Relaxed surfaces of CoAl6Si2 (P-62m)

Miller indices refer to the conventional cell with roughly a = 6.6 Å, c = 3.7 Å. A slab's termination, or an adsorbate's site, needn't be the most stable one. Unless it was free, the lattice is the bulk crystal's, which may come from another functional.

A (10-10) slab (18 Al, 3 Co and 6 Si atoms), relaxed in r2SCAN:
27
Lattice="3.6615 0 0 0 6.5484 0 0 0 29.6083" pbc="T T F"
Si 1.831 3.293 7.147
Al 0 4.953 7.261
Al 1.831 0.87 7.737
Co 0 0.032 9.037
Al 0 2.535 9.117
Al 1.831 4.939 9.175
Al 1.831 0.84 10.469
Si 1.831 3.295 11.039
Al 0 5.371 11.252
Al 0 2.057 12.694
Si 1.831 0.024 12.878
Al 1.831 4.09 13.42
Al 1.831 1.689 14.804
Co 0 3.292 14.804
Al 0 5.737 14.804
Al 1.831 4.09 16.188
Si 1.831 0.024 16.73
Al 0 2.057 16.915
Al 0 5.371 18.356
Si 1.831 3.295 18.57
Al 1.831 0.84 19.14
Al 1.831 4.939 20.433
Al 0 2.535 20.491
Co 0 0.032 20.571
Al 1.831 0.87 21.871
Al 0 4.953 22.347
Si 1.831 3.293 22.462

A (10-11) slab (48 Al, 8 Co and 16 Si atoms), relaxed in r2SCAN:
72
Lattice="6.5484 0 0 0 13.5008 0 0 0 26.3243" pbc="T T F"
Al 1.589 12.705 7.19
Al 4.93 8.427 7.505
Al 1.279 1.742 7.583
Si 0.224 4.02 7.9
Al 0.954 7.234 7.939
Si 3.237 11.083 7.882
Al 5.675 11.382 7.949
Al 5.147 5.831 7.993
Al 2.524 4.854 8.358
Co 3.239 7.029 8.478
Al 4.084 13.487 8.608
Co 6.513 13.467 8.642
Si 3.227 2.534 9.039
Si 6.513 9.423 9.232
Al 5.704 2.161 9.294
Al 2.466 9.1 9.293
Al 1.253 11.752 9.751
Al 4.865 7.73 10.125
Al 1.544 1.044 10.182
Al 1.024 3.825 10.435
Al 4.474 10.554 10.495
Al 2.432 6.542 10.675
Al 5.702 13.366 10.879
Si 6.53 6.171 11.211
Si 3.231 12.942 11.16
Al 4.038 2.082 11.58
Al 0.792 8.638 11.607
Co 3.214 8.738 11.57
Co 6.466 2.029 11.668
Si 3.17 4.591 12.209
Si 6.491 11.343 12.17
Al 2.393 10.881 12.372
Al 5.667 4.17 12.46
Al 4.382 6.935 12.717
Al 1.133 0.213 12.806
Al 4.804 9.709 13.144
Al 1.53 3 13.18
Al 4.407 12.495 13.518
Al 1.108 5.774 13.607
Al 2.393 8.539 13.864
Al 5.667 1.828 13.952
Si 6.444 8.118 14.115
Si 3.217 1.366 14.155
Al 4.066 4.07 14.718
Al 0.764 10.626 14.744
Co 3.192 10.68 14.657
Co 6.489 3.971 14.754
Si 3.256 6.538 15.114
Si 6.505 13.267 15.164
Al 2.428 12.844 15.445
Al 5.706 6.167 15.649
Al 1.2 2.155 15.829
Al 4.298 8.883 15.89
Al 4.818 11.665 16.142
Al 1.591 4.979 16.199
Al 4.527 0.956 16.574
Al 5.74 3.608 17.031
Al 2.43 10.548 17.031
Si 3.239 3.285 17.092
Si 6.501 10.174 17.286
Al 0.81 12.723 17.716
Co 3.239 12.742 17.682
Co 6.513 5.68 17.846
Al 5.798 7.855 17.966
Al 1.873 6.878 18.331
Al 2.401 1.327 18.376
Si 6.511 1.626 18.443
Al 4.228 5.474 18.385
Si 3.498 8.689 18.424
Al 4.554 10.967 18.742
Al 1.656 4.281 18.819
Al 4.863 0.003 19.134

A (11-21) slab (30 Al, 5 Co and 10 Si atoms), relaxed in r2SCAN with the first 13 atoms held:
45
Lattice="7.5025 0 0 -1.0709 7.4257 0 0 0 25.0275" pbc="T T F"
Si 3.751 1.444 10.695
Si 0.893 3.919 10.695
Co 0 0 11.916
Al 4.838 5.586 11.891
Al 2.294 0.526 12.538
Al 0.193 2.345 12.538
Al 2.857 3.298 12.529
Al 5.363 0.772 12.83
Al -0.001 5.418 12.83
Si 5.538 3.507 13.136
Si 2.68 5.982 13.136
Al 0.193 0.223 14.332
Co 1.787 2.063 14.357
Co 3.129 3.612 7.142
Al 4.369 1.509 7.157
Al 0.87 4.54 7.157
Al 1.647 1.902 7.524
Al 5.531 4.043 7.459
Al 3.212 6.051 7.459
Al 5.877 6.785 7.747
Si 6.747 1.909 8.251
Si 0.926 6.95 8.251
Al 3.061 3.534 9.41
Co 4.642 5.36 9.361
Al 5.919 0.287 10.091
Al 1.054 1.216 10.119
Al -0.56 5.899 10.091
Al 5.74 3.37 10.228
Al 2.517 6.162 10.228
Al 4.058 2.515 14.917
Al 1.91 4.375 14.917
Al 4.58 5.288 14.936
Al 2.758 0.019 15.392
Al -0.375 2.732 15.392
Si 5.5 0.517 15.514
Si -0.273 5.518 15.514
Co 3.492 4.032 16.708
Al 1.923 2.22 16.884
Al 5.736 4.563 17.366
Al 3.698 6.328 17.366
Al 6.428 7.421 17.434
Al 4.674 2.042 17.538
Al 1.354 4.918 17.538
Si 2.65 0.043 18.054
Si -0.336 2.629 18.054

A (11-20) slab (24 Al, 4 Co and 8 Si atoms), relaxed in r2SCAN with the first 15 atoms held:
36
Lattice="3.6615 0 0 0 11.3422 0 0 0 26.2491" pbc="T T F"
Co 0 0 11.086
Si 1.831 3.781 11.086
Si 1.831 7.561 11.086
Al 0 5.671 11.909
Al 0 2.123 12.312
Al 0 9.219 12.312
Al 1.831 0 12.691
Al 1.831 4.282 13.558
Al 1.831 7.06 13.558
Si 1.831 1.89 14.361
Co 0 5.671 14.361
Si 1.831 9.452 14.361
Al 0 0 15.183
Al 0 3.548 15.586
Al 0 7.794 15.586
Al 1.831 4.299 7.071
Al 1.831 7.043 7.071
Si 1.831 1.861 7.733
Si 1.831 9.481 7.733
Co 0 5.671 7.853
Al 0 0 8.501
Al 0 3.472 8.987
Al 0 7.871 8.987
Al 1.831 5.671 9.443
Al 1.831 1.396 10.217
Al 1.831 9.946 10.217
Al 1.831 5.671 15.994
Al 1.831 1.431 16.774
Al 1.831 9.912 16.774
Co 0 0 17.628
Si 1.831 3.841 17.888
Si 1.831 7.501 17.888
Al 0 5.671 18.31
Al 0 2.227 18.588
Al 0 9.115 18.588
Al 1.831 0 19.119
